Relaxed structures from a DFT study of these cases:
- a 2-atom In cluster on W(110)
- a single In adatom on W(110)
- a 3-atom In cluster on W(110)
- a 4-atom In cluster on W(110)
- a 5-atom In cluster on W(110)
- a 6-atom In cluster on W(110)

They can include metastable forms and reference structures, such as a clean host or a free molecule. Learned potentials proposed many of the starting structures, and made any amorphous part.

A slab (In4W96), relaxed in PBEsol with the first 48 atoms held:
100
Lattice="10.9275 -7.7269 0 7.285 10.3025 0 0 0 25.1433" pbc="T T F"
W 7.285 -5.151 1.995
W 10.017 -5.151 1.995
W 3.643 -2.575 1.995
W 6.375 -2.575 1.995
W 9.106 -2.575 1.995
W 11.838 -2.575 1.995
W 0 0 1.995
W 2.732 0 1.995
W 5.464 0 1.995
W 8.195 0 1.995
W 10.927 0 1.995
W 13.659 0 1.995
W 1.821 2.575 1.995
W 4.553 2.575 1.995
W 7.285 2.575 1.995
W 10.017 2.575 1.995
W 12.749 2.575 1.995
W 15.481 2.575 1.995
W 3.643 5.151 1.995
W 6.375 5.151 1.995
W 9.106 5.151 1.995
W 11.838 5.151 1.995
W 5.464 7.727 1.995
W 8.195 7.727 1.995
W 9.106 -6.439 4.227
W 5.464 -3.863 4.227
W 8.195 -3.863 4.227
W 10.927 -3.863 4.227
W 1.821 -1.288 4.227
W 4.553 -1.288 4.227
W 7.285 -1.288 4.227
W 10.017 -1.288 4.227
W 12.749 -1.288 4.227
W 0.911 1.288 4.227
W 3.643 1.288 4.227
W 6.375 1.288 4.227
W 9.106 1.288 4.227
W 11.838 1.288 4.227
W 14.57 1.288 4.227
W 2.732 3.863 4.227
W 5.464 3.863 4.227
W 8.195 3.863 4.227
W 10.927 3.863 4.227
W 13.659 3.863 4.227
W 4.553 6.439 4.227
W 7.285 6.44 4.227
W 10.017 6.44 4.227
W 6.375 9.015 4.227
W 13.662 0.008 6.442
W 15.474 2.57 6.442
W 10.019 -5.152 6.461
W 3.645 -2.574 6.461
W 6.379 -2.576 6.465
W 9.11 -2.578 6.471
W 11.839 -2.577 6.461
W 14.572 -2.567 6.455
W 2.73 -0.002 6.465
W 5.463 0.001 6.467
W 8.197 -0.004 6.465
W 10.924 0.004 6.463
W 1.825 2.573 6.467
W 4.554 2.578 6.465
W 7.284 2.572 6.461
W 10.013 2.575 6.457
W 12.743 2.58 6.459
W 18.205 2.571 6.455
W 6.376 5.149 6.46
W 9.107 5.15 6.457
W 11.837 5.155 6.457
W 14.565 5.153 6.463
W 5.468 7.724 6.462
W 8.198 7.726 6.46
W 8.178 -3.875 8.646
W 4.555 -1.284 8.62
W 7.298 -1.297 8.621
W 10.022 -1.268 8.646
W 12.791 -1.219 8.606
W 3.641 1.289 8.647
W 6.372 1.285 8.62
W 9.107 1.292 8.615
W 11.827 1.31 8.619
W 14.568 1.289 8.601
W 16.341 3.8 8.606
W 5.48 3.859 8.615
W 8.198 3.86 8.613
W 10.92 3.868 8.616
W 13.635 3.867 8.619
W 4.567 6.439 8.617
W 7.292 6.434 8.615
W 10.021 6.438 8.613
W 12.745 6.437 8.615
W 6.379 9.001 8.618
W 9.116 9.001 8.615
W 11.789 -6.494 8.652
W 10.942 -3.874 8.654
W 13.695 -3.799 8.652
In 9.819 -5.249 10.946
In 11.864 -2.356 10.946
In 2.193 2.313 10.973
In 11.482 -4.255 13.119

A slab (In5W96), relaxed in r2SCAN+rVV10 with the first 48 atoms held:
101
Lattice="10.9521 -7.7443 0 7.3014 10.3257 0 0 0 25.2" pbc="T T F"
W 7.301 -5.163 2
W 10.039 -5.163 2
W 3.651 -2.581 2
W 6.389 -2.581 2
W 9.127 -2.581 2
W 11.865 -2.581 2
W 0 0 2
W 2.738 0 2
W 5.476 0 2
W 8.214 0 2
W 10.952 0 2
W 13.69 0 2
W 1.825 2.581 2
W 4.563 2.581 2
W 7.301 2.581 2
W 10.039 2.581 2
W 12.778 2.581 2
W 15.516 2.581 2
W 3.651 5.163 2
W 6.389 5.163 2
W 9.127 5.163 2
W 11.865 5.163 2
W 5.476 7.744 2
W 8.214 7.744 2
W 9.127 -6.454 4.236
W 5.476 -3.872 4.236
W 8.214 -3.872 4.236
W 10.952 -3.872 4.236
W 1.825 -1.291 4.236
W 4.563 -1.291 4.236
W 7.301 -1.291 4.236
W 10.039 -1.291 4.236
W 12.778 -1.291 4.236
W 0.913 1.291 4.236
W 3.651 1.291 4.236
W 6.389 1.291 4.236
W 9.127 1.291 4.236
W 11.865 1.291 4.236
W 14.603 1.291 4.236
W 2.738 3.872 4.236
W 5.476 3.872 4.236
W 8.214 3.872 4.236
W 10.952 3.872 4.236
W 13.69 3.872 4.236
W 4.563 6.454 4.236
W 7.301 6.454 4.236
W 10.039 6.454 4.236
W 6.389 9.035 4.236
W 7.306 -5.158 6.479
W 10.05 -5.157 6.469
W 6.383 -2.58 6.481
W 9.12 -2.579 6.478
W 11.858 -2.591 6.46
W 0.004 0.005 6.469
W 2.74 -0.003 6.485
W 5.476 -0.002 6.473
W 8.212 0.003 6.477
W 10.948 -0.006 6.472
W 13.687 -0.003 6.472
W 1.836 2.585 6.466
W 4.57 2.58 6.477
W 7.305 2.582 6.477
W 10.043 2.579 6.49
W 12.775 2.585 6.492
W 15.512 2.587 6.467
W 3.65 5.16 6.476
W 6.387 5.164 6.493
W 9.127 5.164 6.49
W 11.865 5.162 6.492
W 5.475 7.739 6.48
W 8.214 7.742 6.484
W 10.944 7.746 6.482
W 5.466 -3.862 8.641
W 8.206 -3.854 8.638
W 10.95 -3.864 8.63
W 4.561 -1.284 8.632
W 7.292 -1.283 8.643
W 10.021 -1.287 8.639
W 12.741 -1.35 8.634
W 3.672 1.283 8.643
W 6.394 1.286 8.637
W 9.118 1.29 8.637
W 14.619 1.313 8.625
W 17.339 1.295 8.615
W 2.745 3.85 8.633
W 5.48 3.857 8.642
W 8.214 3.865 8.642
W 10.021 6.457 8.645
W 9.171 -6.393 8.662
W 1.833 -1.283 8.684
W 15.472 -1.335 8.7
W 11.843 1.231 8.692
W 0.954 1.321 8.665
W 10.951 3.871 8.697
W 13.734 3.924 8.682
W 7.286 6.434 8.685
In 10.973 -7.627 11.001
In 13.564 -0.063 10.98
In 5.628 7.698 11.028
In 12.414 2.776 11.052
In 15.34 2.881 11.088

A slab (In5W96), relaxed in r2SCAN+rVV10 with the first 48 atoms held:
101
Lattice="10.9521 -7.7443 0 7.3014 10.3257 0 0 0 25.2" pbc="T T F"
W 7.301 -5.163 2
W 10.039 -5.163 2
W 3.651 -2.581 2
W 6.389 -2.581 2
W 9.127 -2.581 2
W 11.865 -2.581 2
W 0 0 2
W 2.738 0 2
W 5.476 0 2
W 8.214 0 2
W 10.952 0 2
W 13.69 0 2
W 1.825 2.581 2
W 4.563 2.581 2
W 7.301 2.581 2
W 10.039 2.581 2
W 12.778 2.581 2
W 15.516 2.581 2
W 3.651 5.163 2
W 6.389 5.163 2
W 9.127 5.163 2
W 11.865 5.163 2
W 5.476 7.744 2
W 8.214 7.744 2
W 9.127 -6.454 4.236
W 5.476 -3.872 4.236
W 8.214 -3.872 4.236
W 10.952 -3.872 4.236
W 1.825 -1.291 4.236
W 4.563 -1.291 4.236
W 7.301 -1.291 4.236
W 10.039 -1.291 4.236
W 12.778 -1.291 4.236
W 0.913 1.291 4.236
W 3.651 1.291 4.236
W 6.389 1.291 4.236
W 9.127 1.291 4.236
W 11.865 1.291 4.236
W 14.603 1.291 4.236
W 2.738 3.872 4.236
W 5.476 3.872 4.236
W 8.214 3.872 4.236
W 10.952 3.872 4.236
W 13.69 3.872 4.236
W 4.563 6.454 4.236
W 7.301 6.454 4.236
W 10.039 6.454 4.236
W 6.389 9.035 4.236
W 7.311 -5.15 6.446
W 9.118 -2.594 6.446
W 10.05 -5.17 6.476
W 6.378 -2.574 6.476
W 11.862 -2.589 6.471
W 14.602 -2.579 6.491
W 2.738 0 6.475
W 5.473 0.004 6.477
W 8.208 -0.005 6.471
W 10.954 0.003 6.474
W 13.689 0.001 6.498
W 16.425 -0.001 6.491
W 1.83 2.58 6.477
W 4.566 2.585 6.479
W 7.304 2.582 6.491
W 10.04 2.581 6.498
W 12.776 2.579 6.474
W 15.521 2.587 6.471
W 6.389 5.163 6.499
W 9.127 5.16 6.491
W 11.867 5.17 6.471
W 8.211 7.741 6.479
W 10.947 7.746 6.477
W 7.304 10.322 6.477
W 9.149 -6.459 8.64
W 5.463 -3.853 8.64
W 8.214 -3.872 8.61
W 10.965 -3.892 8.64
W 9.982 -1.374 8.602
W 1.826 -1.29 8.634
W 4.553 -1.284 8.645
W 7.279 -1.285 8.64
W 0.923 1.283 8.645
W 3.65 1.29 8.634
W 6.377 1.293 8.644
W 2.744 3.862 8.644
W 5.479 3.876 8.648
W 13.749 3.954 8.601
W 7.299 6.45 8.648
W 10.034 6.464 8.644
W 6.4 9.033 8.644
W 12.728 -1.348 8.674
W 15.499 -1.279 8.714
W 9.088 1.226 8.674
W 11.866 1.29 8.711
W 14.641 1.357 8.674
W 8.231 3.86 8.716
W 11 3.93 8.674
In 10.693 -0.344 10.993
In 13.843 -0.108 11.008
In 9.894 2.684 11.01
In 13.015 2.941 10.993
In 11.894 1.27 13.08

A slab (In5W96), relaxed in RPBE with the first 48 atoms held:
101
Lattice="11.0765 -7.8323 0 7.3843 10.443 0 0 0 25.4863" pbc="T T F"
W 7.384 -5.222 2.023
W 10.153 -5.222 2.023
W 3.692 -2.61 2.023
W 6.462 -2.61 2.023
W 9.231 -2.61 2.023
W 12 -2.61 2.023
W 0 0 2.023
W 2.769 0 2.023
W 5.538 0 2.023
W 8.307 0 2.023
W 11.076 0 2.023
W 13.846 0 2.023
W 1.846 2.61 2.023
W 4.615 2.61 2.023
W 7.384 2.61 2.023
W 10.153 2.61 2.023
W 12.923 2.61 2.023
W 15.692 2.61 2.023
W 3.693 5.222 2.023
W 6.462 5.222 2.023
W 9.231 5.222 2.023
W 12 5.222 2.023
W 5.538 7.832 2.023
W 8.307 7.832 2.023
W 9.231 -6.527 4.284
W 5.538 -3.916 4.284
W 8.307 -3.916 4.284
W 11.076 -3.916 4.284
W 1.846 -1.306 4.284
W 4.615 -1.306 4.284
W 7.384 -1.306 4.284
W 10.153 -1.306 4.284
W 12.923 -1.306 4.284
W 0.923 1.306 4.284
W 3.692 1.306 4.284
W 6.462 1.306 4.284
W 9.231 1.306 4.284
W 12 1.306 4.284
W 14.769 1.306 4.284
W 2.769 3.916 4.284
W 5.538 3.916 4.284
W 8.307 3.916 4.284
W 11.076 3.916 4.284
W 13.846 3.916 4.284
W 4.615 6.527 4.284
W 7.384 6.527 4.284
W 10.153 6.527 4.284
W 6.462 9.138 4.284
W 11.078 -7.828 6.545
W 10.163 -5.217 6.544
W 11.994 -2.619 6.535
W 5.539 -0.002 6.546
W 8.306 0.003 6.55
W 11.074 -0.005 6.546
W 13.843 -0.001 6.548
W 1.855 2.615 6.54
W 7.387 2.612 6.549
W 15.688 2.614 6.546
W 3.691 5.221 6.549
W 7.39 -5.218 6.553
W 6.456 -2.61 6.554
W 9.225 -2.609 6.552
W 2.771 -0.002 6.555
W 4.621 2.611 6.55
W 10.156 2.608 6.561
W 12.921 2.613 6.565
W 6.459 5.223 6.564
W 9.231 5.223 6.561
W 12 5.221 6.562
W 5.536 7.83 6.556
W 8.307 7.831 6.556
W 11.069 7.834 6.554
W 5.53 -3.906 8.733
W 8.302 -3.903 8.73
W 11.076 -3.91 8.724
W 12.889 -1.36 8.734
W 4.614 -1.3 8.724
W 7.375 -1.299 8.733
W 10.138 -1.302 8.73
W 3.712 1.298 8.732
W 6.466 1.302 8.728
W 9.223 1.305 8.728
W 14.782 1.325 8.737
W 17.538 1.315 8.723
W 2.773 3.897 8.726
W 5.541 3.902 8.732
W 8.305 3.911 8.732
W 10.138 6.53 8.736
W 9.27 -6.474 8.76
W 1.853 -1.298 8.767
W 15.651 -1.344 8.782
W 0.959 1.334 8.756
W 11.982 1.255 8.78
W 11.073 3.916 8.781
W 13.882 3.962 8.768
W 7.372 6.511 8.771
In 11.152 -7.686 11.203
In 13.684 -0.084 11.17
In 12.452 2.86 11.249
In 5.746 7.724 11.208
In 15.49 2.962 11.275

A slab (In5W96), relaxed in PBEsol with the first 48 atoms held:
101
Lattice="10.9275 -7.7269 0 7.285 10.3025 0 0 0 25.1433" pbc="T T F"
W 7.285 -5.151 1.995
W 10.017 -5.151 1.995
W 3.643 -2.575 1.995
W 6.375 -2.575 1.995
W 9.106 -2.575 1.995
W 11.838 -2.575 1.995
W 0 0 1.995
W 2.732 0 1.995
W 5.464 0 1.995
W 8.195 0 1.995
W 10.927 0 1.995
W 13.659 0 1.995
W 1.821 2.575 1.995
W 4.553 2.575 1.995
W 7.285 2.575 1.995
W 10.017 2.575 1.995
W 12.749 2.575 1.995
W 15.481 2.575 1.995
W 3.643 5.151 1.995
W 6.375 5.151 1.995
W 9.106 5.151 1.995
W 11.838 5.151 1.995
W 5.464 7.727 1.995
W 8.195 7.727 1.995
W 9.106 -6.439 4.227
W 5.464 -3.863 4.227
W 8.195 -3.863 4.227
W 10.927 -3.863 4.227
W 1.821 -1.288 4.227
W 4.553 -1.288 4.227
W 7.285 -1.288 4.227
W 10.017 -1.288 4.227
W 12.749 -1.288 4.227
W 0.911 1.288 4.227
W 3.643 1.288 4.227
W 6.375 1.288 4.227
W 9.106 1.288 4.227
W 11.838 1.288 4.227
W 14.57 1.288 4.227
W 2.732 3.863 4.227
W 5.464 3.863 4.227
W 8.195 3.863 4.227
W 10.927 3.863 4.227
W 13.659 3.863 4.227
W 4.553 6.439 4.227
W 7.285 6.44 4.227
W 10.017 6.44 4.227
W 6.375 9.015 4.227
W 11.831 -2.585 6.441
W 0.003 0.006 6.449
W 1.832 2.58 6.447
W 7.291 -5.147 6.461
W 10.027 -5.145 6.451
W 6.369 -2.575 6.463
W 9.1 -2.573 6.461
W 2.734 -0.003 6.465
W 5.464 -0.002 6.454
W 8.195 0.004 6.458
W 10.924 -0.006 6.453
W 13.655 -0.003 6.454
W 4.559 2.575 6.458
W 7.288 2.577 6.457
W 10.02 2.574 6.471
W 12.747 2.579 6.474
W 15.478 2.582 6.451
W 3.641 5.149 6.458
W 6.372 5.152 6.474
W 9.106 5.152 6.472
W 11.838 5.151 6.473
W 5.461 7.722 6.46
W 8.196 7.724 6.466
W 10.919 7.729 6.464
W 9.149 -6.382 8.639
W 5.456 -3.851 8.617
W 10.926 -3.855 8.604
W 8.189 -3.848 8.615
W 4.551 -1.281 8.608
W 7.277 -1.28 8.615
W 10 -1.284 8.614
W 12.714 -1.345 8.611
W 0.949 1.318 8.634
W 3.663 1.28 8.615
W 6.378 1.284 8.61
W 9.097 1.286 8.612
W 14.585 1.31 8.602
W 2.737 3.843 8.609
W 5.466 3.849 8.617
W 8.193 3.857 8.617
W 10.001 6.442 8.622
W 6.375 9.018 8.588
W 1.827 -1.28 8.656
W 15.439 -1.33 8.667
W 11.817 1.234 8.66
W 10.923 3.865 8.667
W 13.697 3.915 8.653
W 7.272 6.42 8.66
In 10.953 -7.618 10.978
In 13.527 -0.061 10.958
In 12.359 2.784 11.025
In 5.625 7.665 10.998
In 15.293 2.885 11.064

A slab (In5W96), relaxed in RPBE with the first 48 atoms held:
101
Lattice="11.0765 -7.8323 0 7.3843 10.443 0 0 0 25.4863" pbc="T T F"
W 7.384 -5.222 2.023
W 10.153 -5.222 2.023
W 3.692 -2.61 2.023
W 6.462 -2.61 2.023
W 9.231 -2.61 2.023
W 12 -2.61 2.023
W 0 0 2.023
W 2.769 0 2.023
W 5.538 0 2.023
W 8.307 0 2.023
W 11.076 0 2.023
W 13.846 0 2.023
W 1.846 2.61 2.023
W 4.615 2.61 2.023
W 7.384 2.61 2.023
W 10.153 2.61 2.023
W 12.923 2.61 2.023
W 15.692 2.61 2.023
W 3.693 5.222 2.023
W 6.462 5.222 2.023
W 9.231 5.222 2.023
W 12 5.222 2.023
W 5.538 7.832 2.023
W 8.307 7.832 2.023
W 9.231 -6.527 4.284
W 5.538 -3.916 4.284
W 8.307 -3.916 4.284
W 11.076 -3.916 4.284
W 1.846 -1.306 4.284
W 4.615 -1.306 4.284
W 7.384 -1.306 4.284
W 10.153 -1.306 4.284
W 12.923 -1.306 4.284
W 0.923 1.306 4.284
W 3.692 1.306 4.284
W 6.462 1.306 4.284
W 9.231 1.306 4.284
W 12 1.306 4.284
W 14.769 1.306 4.284
W 2.769 3.916 4.284
W 5.538 3.916 4.284
W 8.307 3.916 4.284
W 11.076 3.916 4.284
W 13.846 3.916 4.284
W 4.615 6.527 4.284
W 7.384 6.527 4.284
W 10.153 6.527 4.284
W 6.462 9.138 4.284
W 7.391 -5.212 6.524
W 9.224 -2.62 6.524
W 11.996 -2.616 6.546
W 2.769 0 6.548
W 5.536 0.004 6.55
W 8.303 -0.005 6.546
W 1.851 2.61 6.55
W 15.696 2.616 6.546
W 12.003 5.227 6.546
W 11.072 7.833 6.55
W 7.386 10.439 6.55
W 10.162 -5.227 6.55
W 6.453 -2.605 6.55
W 14.767 -2.608 6.562
W 11.079 0.004 6.551
W 13.845 0 6.568
W 16.611 0 6.563
W 4.618 2.614 6.551
W 7.388 2.611 6.563
W 10.154 2.611 6.568
W 12.92 2.607 6.551
W 6.461 5.221 6.569
W 9.232 5.218 6.562
W 8.305 7.829 6.552
W 9.249 -6.53 8.731
W 5.529 -3.899 8.731
W 8.307 -3.916 8.707
W 11.086 -3.933 8.731
W 10.102 -1.379 8.713
W 1.847 -1.304 8.726
W 4.606 -1.299 8.735
W 7.365 -1.302 8.731
W 0.933 1.299 8.735
W 3.691 1.304 8.726
W 6.45 1.306 8.733
W 2.773 3.906 8.733
W 5.541 3.92 8.738
W 13.898 3.989 8.712
W 7.382 6.524 8.738
W 10.149 6.537 8.733
W 6.473 9.137 8.733
W 12.875 -1.357 8.769
W 15.677 -1.295 8.797
W 9.197 1.244 8.768
W 12 1.305 8.788
W 14.801 1.368 8.769
W 8.322 3.906 8.797
W 11.124 3.968 8.769
In 10.85 -0.305 11.17
In 14.081 -0.167 11.201
In 9.919 2.776 11.203
In 13.133 2.924 11.169
In 12.035 1.279 13.523

A slab (In5W96), relaxed in PBEsol with the first 48 atoms held:
101
Lattice="10.9275 -7.7269 0 7.285 10.3025 0 0 0 25.1433" pbc="T T F"
W 7.285 -5.151 1.995
W 10.017 -5.151 1.995
W 3.643 -2.575 1.995
W 6.375 -2.575 1.995
W 9.106 -2.575 1.995
W 11.838 -2.575 1.995
W 0 0 1.995
W 2.732 0 1.995
W 5.464 0 1.995
W 8.195 0 1.995
W 10.927 0 1.995
W 13.659 0 1.995
W 1.821 2.575 1.995
W 4.553 2.575 1.995
W 7.285 2.575 1.995
W 10.017 2.575 1.995
W 12.749 2.575 1.995
W 15.481 2.575 1.995
W 3.643 5.151 1.995
W 6.375 5.151 1.995
W 9.106 5.151 1.995
W 11.838 5.151 1.995
W 5.464 7.727 1.995
W 8.195 7.727 1.995
W 9.106 -6.439 4.227
W 5.464 -3.863 4.227
W 8.195 -3.863 4.227
W 10.927 -3.863 4.227
W 1.821 -1.288 4.227
W 4.553 -1.288 4.227
W 7.285 -1.288 4.227
W 10.017 -1.288 4.227
W 12.749 -1.288 4.227
W 0.911 1.288 4.227
W 3.643 1.288 4.227
W 6.375 1.288 4.227
W 9.106 1.288 4.227
W 11.838 1.288 4.227
W 14.57 1.288 4.227
W 2.732 3.863 4.227
W 5.464 3.863 4.227
W 8.195 3.863 4.227
W 10.927 3.863 4.227
W 13.659 3.863 4.227
W 4.553 6.439 4.227
W 7.285 6.44 4.227
W 10.017 6.44 4.227
W 6.375 9.015 4.227
W 7.294 -5.138 6.426
W 9.097 -2.588 6.427
W 10.027 -5.159 6.457
W 6.364 -2.568 6.457
W 11.835 -2.583 6.452
W 14.57 -2.573 6.471
W 2.732 0 6.456
W 5.461 0.004 6.457
W 8.19 -0.005 6.451
W 10.929 0.003 6.454
W 13.658 0.001 6.479
W 16.388 -0.001 6.471
W 1.826 2.574 6.457
W 4.556 2.579 6.46
W 7.288 2.576 6.471
W 10.018 2.575 6.479
W 12.747 2.573 6.454
W 15.486 2.581 6.452
W 9.106 5.148 6.471
W 6.375 5.151 6.479
W 11.841 5.159 6.451
W 8.193 7.723 6.46
W 10.922 7.728 6.457
W 7.288 10.298 6.457
W 9.129 -6.444 8.614
W 8.195 -3.863 8.584
W 10.94 -3.883 8.614
W 5.451 -3.844 8.614
W 9.959 -1.37 8.575
W 1.822 -1.287 8.608
W 4.543 -1.281 8.619
W 7.263 -1.282 8.614
W 12.699 -1.345 8.648
W 9.068 1.223 8.647
W 0.921 1.281 8.619
W 3.642 1.287 8.608
W 6.363 1.29 8.618
W 14.608 1.354 8.648
W 2.737 3.853 8.618
W 5.466 3.867 8.622
W 10.975 3.921 8.647
W 13.718 3.945 8.575
W 7.282 6.435 8.622
W 10.011 6.449 8.618
W 6.386 9.013 8.618
W 15.464 -1.276 8.688
W 11.839 1.287 8.684
W 8.213 3.851 8.69
In 10.669 -0.343 10.962
In 13.812 -0.108 10.976
In 9.871 2.678 10.978
In 12.986 2.934 10.962
In 11.867 1.267 13.044

A slab (In6W96), relaxed in r2SCAN+rVV10 with the first 48 atoms held:
102
Lattice="10.9521 -7.7443 0 7.3014 10.3257 0 0 0 25.2" pbc="T T F"
W 7.301 -5.163 2
W 10.039 -5.163 2
W 3.651 -2.581 2
W 6.389 -2.581 2
W 9.127 -2.581 2
W 11.865 -2.581 2
W 0 0 2
W 2.738 0 2
W 5.476 0 2
W 8.214 0 2
W 10.952 0 2
W 13.69 0 2
W 1.825 2.581 2
W 4.563 2.581 2
W 7.301 2.581 2
W 10.039 2.581 2
W 12.778 2.581 2
W 15.516 2.581 2
W 3.651 5.163 2
W 6.389 5.163 2
W 9.127 5.163 2
W 11.865 5.163 2
W 5.476 7.744 2
W 8.214 7.744 2
W 9.127 -6.454 4.236
W 5.476 -3.872 4.236
W 8.214 -3.872 4.236
W 10.952 -3.872 4.236
W 1.825 -1.291 4.236
W 4.563 -1.291 4.236
W 7.301 -1.291 4.236
W 10.039 -1.291 4.236
W 12.778 -1.291 4.236
W 0.913 1.291 4.236
W 3.651 1.291 4.236
W 6.389 1.291 4.236
W 9.127 1.291 4.236
W 11.865 1.291 4.236
W 14.603 1.291 4.236
W 2.738 3.872 4.236
W 5.476 3.872 4.236
W 8.214 3.872 4.236
W 10.952 3.872 4.236
W 13.69 3.872 4.236
W 4.563 6.454 4.236
W 7.301 6.454 4.236
W 10.039 6.454 4.236
W 6.389 9.035 4.236
W 5.474 -0.004 6.447
W 10.951 -7.743 6.489
W 7.301 -5.164 6.486
W 10.037 -5.163 6.477
W 12.774 -5.157 6.477
W 3.65 -2.571 6.467
W 6.393 -2.586 6.484
W 9.132 -2.585 6.476
W 11.865 -2.578 6.476
W 2.739 0.007 6.476
W 8.214 -0.006 6.472
W 10.951 0.001 6.492
W 13.691 0.002 6.49
W 4.559 2.58 6.478
W 7.301 2.578 6.475
W 10.044 2.577 6.492
W 12.779 2.58 6.49
W 15.519 2.577 6.482
W 3.653 5.162 6.494
W 6.382 5.157 6.478
W 9.128 5.163 6.461
W 11.869 5.166 6.473
W 5.474 7.743 6.487
W 8.211 7.754 6.469
W 9.13 -6.453 8.637
W 11.851 -6.437 8.641
W 8.221 -3.877 8.645
W 10.947 -3.868 8.641
W 13.673 -3.868 8.643
W 7.323 -1.314 8.636
W 10.05 -1.303 8.639
W 12.774 -1.292 8.641
W 6.346 1.236 8.625
W 3.624 1.303 8.638
W 14.614 1.281 8.645
W 8.239 3.895 8.628
W 13.696 3.876 8.644
W 7.312 6.455 8.628
W 10.036 6.457 8.608
W 5.492 -3.864 8.678
W 4.593 -1.256 8.652
W 1.846 -1.247 8.698
W 9.08 1.246 8.7
W 11.866 1.285 8.7
W 17.343 1.307 8.68
W 5.452 3.818 8.708
W 10.988 3.911 8.662
W 4.557 6.442 8.685
In 3.702 -2.481 10.981
In 7.277 2.439 10.973
In 6.249 5.28 11.048
In 10.35 2.343 11.05
In 9.422 5.13 11.102
In 7.983 7.91 11.077

A slab (In6W96), relaxed in r2SCAN+rVV10 with the first 48 atoms held:
102
Lattice="10.9521 -7.7443 0 7.3014 10.3257 0 0 0 25.2" pbc="T T F"
W 7.301 -5.163 2
W 10.039 -5.163 2
W 3.651 -2.581 2
W 6.389 -2.581 2
W 9.127 -2.581 2
W 11.865 -2.581 2
W 0 0 2
W 2.738 0 2
W 5.476 0 2
W 8.214 0 2
W 10.952 0 2
W 13.69 0 2
W 1.825 2.581 2
W 4.563 2.581 2
W 7.301 2.581 2
W 10.039 2.581 2
W 12.778 2.581 2
W 15.516 2.581 2
W 3.651 5.163 2
W 6.389 5.163 2
W 9.127 5.163 2
W 11.865 5.163 2
W 5.476 7.744 2
W 8.214 7.744 2
W 9.127 -6.454 4.236
W 5.476 -3.872 4.236
W 8.214 -3.872 4.236
W 10.952 -3.872 4.236
W 1.825 -1.291 4.236
W 4.563 -1.291 4.236
W 7.301 -1.291 4.236
W 10.039 -1.291 4.236
W 12.778 -1.291 4.236
W 0.913 1.291 4.236
W 3.651 1.291 4.236
W 6.389 1.291 4.236
W 9.127 1.291 4.236
W 11.865 1.291 4.236
W 14.603 1.291 4.236
W 2.738 3.872 4.236
W 5.476 3.872 4.236
W 8.214 3.872 4.236
W 10.952 3.872 4.236
W 13.69 3.872 4.236
W 4.563 6.454 4.236
W 7.301 6.454 4.236
W 10.039 6.454 4.236
W 6.389 9.035 4.236
W 4.563 2.581 6.431
W 10.955 -7.734 6.472
W 7.301 -5.164 6.484
W 10.041 -5.164 6.494
W 12.777 -5.159 6.482
W 3.659 -2.576 6.472
W 6.388 -2.58 6.494
W 9.125 -2.584 6.475
W 11.861 -2.578 6.477
W 14.599 -2.582 6.482
W 2.738 0 6.483
W 5.48 0 6.482
W 8.218 -0.003 6.477
W 10.954 0.002 6.475
W 13.691 -0.001 6.494
W 16.419 -0.006 6.472
W 7.303 2.578 6.482
W 10.038 2.582 6.494
W 12.778 2.582 6.484
W 15.508 2.586 6.476
W 6.388 5.163 6.483
W 9.124 5.153 6.472
W 11.872 5.158 6.476
W 8.214 7.744 6.451
W 8.216 -3.869 8.636
W 10.943 -3.861 8.646
W 13.663 -3.853 8.637
W 7.315 -1.295 8.646
W 10.04 -1.291 8.638
W 12.764 -1.286 8.646
W 3.691 1.347 8.625
W 6.416 1.271 8.637
W 9.136 1.279 8.646
W 11.862 1.287 8.636
W 17.333 1.296 8.601
W 5.436 3.816 8.625
W 13.69 3.872 8.635
W 10.047 6.448 8.601
W 7.333 6.499 8.633
W 9.095 8.99 8.633
W 9.138 -6.44 8.68
W 5.486 -3.857 8.68
W 4.585 -1.256 8.72
W 0.939 1.323 8.72
W 14.593 1.276 8.68
W 8.188 3.84 8.72
W 10.941 3.858 8.68
W 4.542 6.418 8.72
In 2.843 0.148 10.978
In 16.436 0.107 11.022
In 18.155 2.537 11.022
In 6.284 5.014 10.978
In 9.225 5.206 11.022
In 10.944 7.637 11.022
